Relaxed crystal structures

Mn2NiGa (P4/nmm), relaxed in r2SCAN:
{"group": "P4/nmm", "origin": 1, "cell": {"a": 3.858, "c": 6.958}, "sites": [["Mn", "2a", 0, 0, 0], ["Mn", "2c", 0, 0.5, 0.2643], ["Ga", "2c", 0, 0.5, 0.7289], ["Ni", "2b", 0, 0, 0.5]]}

Mn2PdGa (P4/nmm), relaxed in r2SCAN:
{"group": "P4/nmm", "origin": 1, "cell": {"a": 4.556, "c": 5.592}, "sites": [["Mn", "2a", 0, 0, 0], ["Mn", "2c", 0, 0.5, 0.2392], ["Ga", "2c", 0, 0.5, 0.7401], ["Pd", "2b", 0, 0, 0.5]]}
